Relaxed structures from a DFT study of the Si vacancy at the Si core of the Lomer edge dislocation in SiC (F-43m)

They can include metastable forms and reference structures, such as a clean host or a free molecule. Learned potentials proposed many of the starting structures, and made any amorphous part.

The defect in the perfect supercell (C288Si287, net moment 2 μB), relaxed in r2SCAN with forces of up to 0.13 eV/Å left:
575
Lattice="16.0065 -15.0911 0 16.0065 15.0911 0 0 0 12.3218" pbc="T T T"
C 16.007 -13.205 0
Si 17.784 -12.577 0.001
C 12.445 -10.696 -0.001
C 17.777 -10.693 0.001
Si 14.223 -10.063 0
Si 19.553 -10.066 0.004
C 8.891 -8.181 -0.001
C 14.221 -8.176 0
C 19.538 -8.185 0.006
Si 21.308 -7.561 0.009
Si 10.668 -7.548 -0.001
Si 15.998 -7.547 0.001
C 10.669 -5.66 -0.001
C 15.999 -5.659 0
Si 7.116 -5.031 0
Si 12.446 -5.028 -0.001
C 7.117 -3.143 0
C 12.448 -3.14 0
C 28.48 -3.135 0
Si 3.564 -2.514 0
Si 8.894 -2.511 0
Si 14.226 -2.511 -0.001
C 3.562 -0.627 0
C 8.893 -0.623 0.001
C 14.226 -0.623 0.001
C 30.243 -0.627 -0.001
Si 0.006 0.002 -0.001
Si 5.339 0.004 0.001
Si 10.67 0.01 0.001
Si 16.006 0.002 -0.001
C 5.337 1.891 0.002
C 10.669 1.899 0.003
C 16.005 1.889 0.001
Si 7.114 2.525 0.003
Si 12.447 2.527 0.003
Si 17.785 2.513 -0.001
C 7.112 4.414 0.003
C 12.446 4.416 0.003
C 17.785 4.4 0
Si 8.889 5.05 0.004
Si 14.227 5.038 0.002
Si 19.565 5.025 -0.001
C 8.892 6.939 0.015
C 14.229 6.923 0.002
C 19.565 6.913 0
Si 16.01 7.548 0.001
Si 21.344 7.541 -0.001
C 16.015 9.434 0.001
C 21.345 9.429 0
Si 17.793 10.061 0.001
C 17.793 11.948 0
Si 14.246 12.582 0
Si 15.117 -12.577 1.54
C 15.113 -10.691 1.54
C 20.449 -10.689 1.543
Si 11.557 -10.066 1.539
Si 16.89 -10.062 1.541
C 11.556 -8.177 1.54
C 16.885 -8.176 1.542
C 22.227 -8.174 1.543
Si 13.334 -7.545 1.54
Si 18.662 -7.549 1.544
C 8.004 -5.662 1.54
C 13.334 -5.658 1.54
C 18.669 -5.664 1.538
C 24.023 -5.674 1.538
Si 9.781 -5.029 1.54
Si 15.112 -5.028 1.54
Si 20.45 -5.04 1.533
Si 25.788 -5.019 1.479
C 20.46 -3.158 1.527
C 4.451 -3.145 1.54
C 9.782 -3.141 1.54
C 15.115 -3.141 1.539
C 25.801 -3.15 1.535
Si 22.253 -2.571 1.507
Si 6.228 -2.514 1.54
Si 11.559 -2.509 1.54
Si 16.895 -2.515 1.537
Si 27.579 -2.517 1.536
C 22.246 -0.671 1.517
C 0.895 -0.628 1.54
C 6.228 -0.626 1.541
C 11.559 -0.621 1.542
C 16.896 -0.628 1.538
C 27.573 -0.634 1.538
Si 2.672 0.001 1.541
Si 8.004 0.006 1.541
Si 13.337 0.009 1.541
Si 18.676 -0.005 1.535
Si 24.023 -0.039 1.521
Si 29.35 -0.001 1.539
C 2.668 1.887 1.541
C 8.003 1.894 1.542
C 13.335 1.897 1.543
C 18.675 1.882 1.538
C 24.016 1.857 1.529
C 29.346 1.884 1.539
Si 4.446 2.517 1.542
Si 9.78 2.528 1.544
Si 15.116 2.521 1.541
Si 20.456 2.504 1.535
Si 25.79 2.502 1.536
C 9.776 4.417 1.546
C 15.115 4.407 1.543
C 20.454 4.392 1.538
C 25.787 4.391 1.538
Si 6.221 5.033 1.545
Si 16.895 5.031 1.541
Si 22.233 5.02 1.538
Si 11.55 5.059 1.534
C 16.896 6.918 1.542
C 22.232 6.909 1.539
C 11.544 6.962 1.521
Si 18.676 7.543 1.541
Si 24.009 7.541 1.539
Si 13.335 7.559 1.537
C 13.336 9.441 1.532
C 18.678 9.43 1.541
Si 15.121 10.065 1.537
Si 20.456 10.059 1.541
C 15.127 11.95 1.541
Si 16.904 12.577 1.541
Si 8.007 7.54 1.56
C 10.671 9.439 3.049
C 16.007 -13.205 3.08
Si 17.785 -12.575 3.081
C 12.447 -10.692 3.08
C 17.782 -10.689 3.081
Si 14.225 -10.061 3.08
Si 19.56 -10.061 3.083
C 8.891 -8.18 3.079
C 14.222 -8.174 3.081
C 19.559 -8.175 3.082
Si 10.668 -7.547 3.08
Si 16 -7.545 3.081
Si 21.339 -7.548 3.083
C 10.669 -5.659 3.08
C 16.002 -5.658 3.079
C 21.345 -5.663 3.073
Si 7.116 -5.032 3.08
Si 12.446 -5.027 3.08
Si 17.782 -5.032 3.078
Si 23.127 -5.037 3.071
C 23.13 -3.157 3.067
C 7.117 -3.144 3.08
C 12.448 -3.138 3.081
C 17.788 -3.145 3.075
C 28.463 -3.142 3.078
Si 3.562 -2.516 3.081
Si 8.893 -2.511 3.081
Si 14.226 -2.509 3.08
Si 19.57 -2.522 3.07
Si 24.908 -2.526 3.072
C 3.561 -0.629 3.081
C 8.893 -0.623 3.082
C 14.226 -0.621 3.082
C 19.569 -0.637 3.072
C 24.907 -0.642 3.074
C 30.239 -0.629 3.079
Si 0.004 0.001 3.08
Si 5.338 0.002 3.081
Si 10.67 0.01 3.083
Si 16.006 0.003 3.079
Si 21.352 -0.023 3.065
Si 26.683 -0.006 3.077
C 5.336 1.888 3.082
C 10.668 1.898 3.085
C 16.005 1.89 3.081
C 21.349 1.868 3.071
C 26.68 1.88 3.078
Si 7.113 2.519 3.084
Si 12.444 2.532 3.081
Si 17.786 2.514 3.079
Si 23.127 2.496 3.072
Si 28.456 2.513 3.079
C 7.111 4.405 3.085
C 12.439 4.425 3.08
C 17.784 4.4 3.081
C 23.123 4.387 3.076
Si 8.889 5.035 3.091
Si 14.223 5.04 3.082
Si 19.565 5.024 3.079
Si 24.899 5.022 3.078
C 8.891 6.916 3.099
C 14.221 6.926 3.081
C 19.564 6.912 3.08
Si 16.003 7.548 3.081
Si 21.343 7.54 3.08
Si 10.665 7.558 3.079
C 16.006 9.434 3.08
C 21.345 9.428 3.08
Si 12.45 10.065 3.074
Si 17.787 10.06 3.08
C 17.791 11.947 3.081
Si 14.234 12.577 3.079
Si 15.118 -12.575 4.62
C 15.115 -10.689 4.62
C 20.45 -10.688 4.623
Si 11.559 -10.062 4.62
Si 16.893 -10.06 4.621
C 11.557 -8.175 4.62
C 16.891 -8.173 4.621
C 22.228 -8.173 4.625
Si 13.334 -7.544 4.62
Si 18.67 -7.545 4.621
Si 24.007 -7.544 4.635
C 8.004 -5.662 4.62
C 13.334 -5.657 4.619
C 18.673 -5.659 4.617
C 24.012 -5.661 4.619
Si 9.781 -5.029 4.62
Si 15.112 -5.027 4.618
Si 20.454 -5.033 4.613
Si 25.789 -5.028 4.62
C 4.451 -3.146 4.62
C 9.782 -3.14 4.621
C 15.116 -3.14 4.618
C 20.457 -3.148 4.612
C 25.795 -3.146 4.616
Si 6.228 -2.514 4.621
Si 11.559 -2.507 4.622
Si 16.897 -2.514 4.616
Si 22.237 -2.522 4.607
Si 27.573 -2.516 4.618
C 0.893 -0.629 4.62
C 6.227 -0.627 4.622
C 11.558 -0.618 4.624
C 16.898 -0.628 4.617
C 22.238 -0.639 4.612
C 27.572 -0.631 4.618
Si 2.671 0.001 4.621
Si 8.004 0.005 4.623
Si 13.336 0.012 4.622
Si 18.679 -0.004 4.615
Si 24.016 -0.01 4.615
Si 29.35 0 4.619
C 2.669 1.887 4.621
C 8.002 1.893 4.625
C 13.332 1.903 4.625
C 18.677 1.882 4.617
C 24.014 1.875 4.617
C 29.347 1.886 4.62
Si 4.446 2.517 4.622
Si 9.779 2.526 4.628
Si 15.114 2.523 4.622
Si 20.458 2.503 4.615
Si 25.791 2.509 4.618
C 9.777 4.412 4.634
C 15.111 4.41 4.624
C 20.456 4.391 4.617
C 25.788 4.396 4.619
Si 6.222 5.033 4.625
Si 11.552 5.048 4.629
Si 16.893 5.031 4.621
Si 22.235 5.018 4.618
C 11.55 6.934 4.63
C 16.892 6.918 4.622
C 22.233 6.908 4.62
Si 18.674 7.543 4.62
Si 24.01 7.541 4.62
Si 13.332 7.554 4.625
C 13.334 9.438 4.622
C 18.676 9.43 4.62
Si 15.116 10.063 4.621
Si 20.455 10.058 4.62
C 15.123 11.949 4.62
Si 16.901 12.576 4.62
C 23.126 -3.146 6.149
C 16.008 -13.204 6.16
Si 17.786 -12.575 6.161
C 12.448 -10.691 6.16
C 17.783 -10.688 6.162
Si 14.225 -10.06 6.16
Si 19.561 -10.059 6.163
C 8.892 -8.179 6.16
C 14.223 -8.174 6.16
C 19.559 -8.173 6.162
Si 10.668 -7.546 6.16
Si 16 -7.544 6.159
Si 21.338 -7.544 6.163
C 10.669 -5.658 6.16
C 16 -5.657 6.157
C 21.343 -5.658 6.157
Si 7.116 -5.031 6.16
Si 12.446 -5.027 6.16
Si 17.778 -5.03 6.154
Si 23.122 -5.025 6.155
C 7.117 -3.143 6.161
C 12.448 -3.139 6.161
C 17.785 -3.143 6.156
C 28.463 -3.141 6.159
Si 3.563 -2.515 6.16
Si 8.894 -2.51 6.162
Si 14.227 -2.509 6.159
Si 19.566 -2.518 6.154
Si 24.906 -2.52 6.156
C 3.561 -0.628 6.161
C 8.893 -0.622 6.164
C 14.227 -0.621 6.16
C 19.567 -0.633 6.156
C 24.906 -0.637 6.158
C 30.24 -0.628 6.159
Si 0.005 0.001 6.16
Si 5.338 0.003 6.162
Si 10.669 0.013 6.166
Si 16.007 0.003 6.159
Si 21.348 -0.009 6.155
Si 26.683 -0.003 6.159
C 5.336 1.89 6.163
C 10.666 1.905 6.172
C 16.006 1.89 6.16
C 21.346 1.876 6.157
C 26.68 1.882 6.159
Si 7.113 2.523 6.165
Si 12.443 2.535 6.17
Si 17.787 2.513 6.159
Si 23.126 2.5 6.161
Si 28.457 2.514 6.16
C 7.111 4.409 6.168
C 12.437 4.427 6.176
C 17.785 4.4 6.16
C 23.123 4.389 6.161
Si 8.886 5.046 6.175
Si 14.222 5.041 6.167
Si 19.566 5.024 6.159
Si 24.9 5.024 6.16
C 8.885 6.929 6.184
C 14.219 6.927 6.169
C 19.565 6.911 6.159
Si 16.003 7.548 6.164
Si 21.344 7.54 6.16
Si 10.662 7.563 6.181
C 10.668 9.443 6.194
C 16.006 9.434 6.161
C 21.345 9.428 6.16
Si 12.45 10.067 6.167
Si 17.788 10.06 6.16
C 17.791 11.947 6.159
Si 14.235 12.578 6.159
Si 15.118 -12.575 7.7
C 15.114 -10.689 7.7
C 20.45 -10.685 7.704
Si 11.558 -10.064 7.7
Si 16.892 -10.06 7.701
C 11.557 -8.176 7.7
C 16.887 -8.174 7.699
C 22.225 -8.165 7.709
Si 13.334 -7.545 7.7
Si 18.663 -7.545 7.699
Si 24.001 -7.525 7.726
C 8.004 -5.661 7.701
C 13.334 -5.657 7.7
C 18.66 -5.66 7.692
C 24.013 -5.648 7.7
Si 9.781 -5.029 7.701
Si 15.112 -5.028 7.698
Si 20.436 -5.03 7.686
C 4.452 -3.144 7.7
C 9.782 -3.141 7.702
C 15.115 -3.141 7.699
C 20.455 -3.147 7.695
C 25.8 -3.141 7.695
Si 6.229 -2.513 7.701
Si 11.56 -2.509 7.702
Si 16.895 -2.515 7.697
Si 22.238 -2.526 7.689
Si 27.581 -2.512 7.699
C 0.896 -0.627 7.7
C 6.228 -0.624 7.702
C 11.559 -0.62 7.704
C 16.896 -0.628 7.699
C 22.237 -0.64 7.698
C 27.574 -0.63 7.698
Si 2.673 0.002 7.701
Si 8.005 0.009 7.704
Si 13.338 0.009 7.702
Si 18.677 -0.004 7.698
Si 24.021 -0.028 7.707
Si 29.352 0.001 7.699
C 2.67 1.889 7.702
C 8.003 1.899 7.707
C 13.336 1.897 7.704
C 18.676 1.883 7.699
C 24.016 1.864 7.705
C 29.347 1.886 7.7
Si 4.447 2.519 7.703
Si 9.776 2.541 7.715
Si 15.117 2.52 7.702
Si 20.456 2.506 7.699
Si 25.791 2.505 7.701
C 9.768 4.442 7.729
C 15.116 4.407 7.703
C 20.455 4.394 7.7
C 25.788 4.393 7.7
Si 6.221 5.04 7.707
Si 16.896 5.031 7.701
Si 22.233 5.021 7.7
Si 11.547 5.067 7.724
C 16.896 6.917 7.701
C 22.233 6.91 7.7
C 11.535 6.969 7.742
Si 18.676 7.543 7.7
Si 24.01 7.542 7.701
Si 13.331 7.561 7.714
C 13.338 9.443 7.708
C 18.679 9.43 7.699
Si 15.123 10.066 7.703
Si 20.457 10.059 7.7
C 15.129 11.951 7.698
Si 16.905 12.578 7.699
Si 25.789 -5.01 7.762
C 16.008 -13.203 9.241
Si 17.785 -12.575 9.242
C 12.446 -10.694 9.241
C 17.78 -10.69 9.242
Si 14.223 -10.062 9.241
Si 19.556 -10.06 9.243
C 8.891 -8.18 9.241
C 14.221 -8.175 9.24
C 19.546 -8.177 9.241
Si 10.668 -7.548 9.241
Si 15.998 -7.546 9.24
Si 21.319 -7.548 9.241
C 10.669 -5.659 9.241
C 15.998 -5.659 9.239
C 21.299 -5.669 9.229
Si 7.116 -5.031 9.241
Si 12.446 -5.028 9.241
Si 17.776 -5.032 9.236
Si 23.064 -5.034 9.195
C 23.132 -3.158 9.232
C 7.117 -3.143 9.241
C 12.448 -3.14 9.241
C 17.784 -3.146 9.238
C 28.484 -3.132 9.235
Si 3.564 -2.514 9.241
Si 8.894 -2.51 9.242
Si 14.227 -2.511 9.24
Si 19.564 -2.521 9.236
C 3.563 -0.626 9.241
C 8.894 -0.622 9.243
C 14.227 -0.623 9.241
C 19.565 -0.635 9.238
C 30.245 -0.625 9.239
Si 0.008 0.003 9.24
Si 5.34 0.006 9.242
Si 10.67 0.011 9.244
Si 16.006 0.002 9.24
Si 21.347 -0.016 9.239
Si 26.684 -0.015 9.241
C 5.338 1.894 9.244
C 10.669 1.901 9.247
C 16.006 1.889 9.241
C 21.345 1.873 9.24
C 26.678 1.873 9.24
Si 7.115 2.53 9.246
Si 12.447 2.529 9.245
Si 17.786 2.513 9.24
Si 23.124 2.499 9.241
Si 28.456 2.51 9.24
C 12.446 4.417 9.248
C 17.785 4.4 9.241
C 23.122 4.388 9.241
Si 14.227 5.038 9.244
Si 19.565 5.025 9.24
Si 24.899 5.022 9.241
C 14.229 6.924 9.245
C 19.565 6.913 9.241
Si 16.01 7.548 9.242
Si 21.344 7.541 9.241
C 16.016 9.435 9.24
C 21.345 9.429 9.241
Si 17.793 10.061 9.24
C 17.794 11.948 9.24
Si 14.248 12.584 9.238
Si 24.931 -2.584 9.255
C 24.918 -0.679 9.255
C 7.11 4.422 9.251
Si 8.874 5.087 9.278
C 8.853 7.017 9.313
Si 10.644 7.62 9.306
Si 12.471 10.085 9.259
C 10.646 9.543 9.417
Si 15.117 -12.578 10.781
C 15.112 -10.692 10.781
C 20.447 -10.687 10.785
Si 11.557 -10.066 10.781
Si 16.889 -10.063 10.782
C 11.556 -8.178 10.781
C 16.884 -8.177 10.781
C 22.189 -8.166 10.79
Si 18.66 -7.55 10.783
Si 13.333 -7.546 10.781
C 8.004 -5.661 10.781
C 13.334 -5.659 10.781
C 18.659 -5.664 10.778
Si 9.781 -5.029 10.781
Si 15.112 -5.029 10.78
Si 20.433 -5.04 10.776
C 26.239 -4.867 10.775
C 25.872 -3.34 10.771
C 20.454 -3.156 10.774
C 4.452 -3.144 10.781
C 9.782 -3.141 10.782
C 15.115 -3.142 10.78
Si 22.242 -2.55 10.771
Si 6.229 -2.513 10.782
Si 11.559 -2.509 10.782
Si 16.895 -2.516 10.779
Si 27.602 -2.53 10.776
C 22.239 -0.658 10.777
C 0.896 -0.627 10.781
C 6.228 -0.625 10.782
C 11.559 -0.621 10.783
C 16.895 -0.629 10.78
C 27.575 -0.642 10.778
Si 2.673 0.002 10.782
Si 8.005 0.008 10.783
Si 13.338 0.008 10.782
Si 18.675 -0.005 10.778
Si 24.019 -0.034 10.778
Si 29.353 -0.004 10.78
C 2.669 1.888 10.782
C 8.004 1.897 10.785
C 13.337 1.896 10.784
C 18.675 1.882 10.78
C 24.014 1.861 10.779
C 29.346 1.882 10.78
Si 4.446 2.519 10.784
Si 9.779 2.532 10.786
Si 15.117 2.52 10.782
Si 20.455 2.505 10.78
Si 25.788 2.501 10.78
C 9.778 4.424 10.791
C 15.117 4.407 10.784
C 20.454 4.393 10.781
C 25.787 4.391 10.78
Si 6.217 5.04 10.787
Si 11.558 5.048 10.787
Si 16.897 5.031 10.782
Si 22.233 5.021 10.78
C 11.564 6.932 10.788
C 16.898 6.918 10.782
C 22.232 6.91 10.781
Si 18.677 7.544 10.781
Si 24.01 7.541 10.781
Si 13.345 7.555 10.784
C 13.363 9.441 10.781
C 18.68 9.431 10.781
Si 15.135 10.066 10.781
Si 20.457 10.06 10.781
C 15.132 11.952 10.78
Si 16.907 12.579 10.781
Si 23.916 -7.431 10.89
C 10.638 9.533 12.141
C 21.312 -5.686 12.309
Si 23.127 -5.199 12.268
Si 17.778 -5.033 12.32
C 23.156 -3.254 12.265
C 17.784 -3.147 12.318
Si 24.932 -2.607 12.287
Si 19.565 -2.524 12.314
C 24.916 -0.694 12.296
C 19.566 -0.637 12.317
Si 21.348 -0.02 12.312
Si 26.683 -0.022 12.315
C 21.345 1.87 12.318
C 26.677 1.869 12.318
Si 23.124 2.496 12.317
Si 28.454 2.507 12.32
C 23.122 4.387 12.32
Si 24.898 5.021 12.32
Si 10.654 7.602 12.281
Si 12.467 10.08 12.301
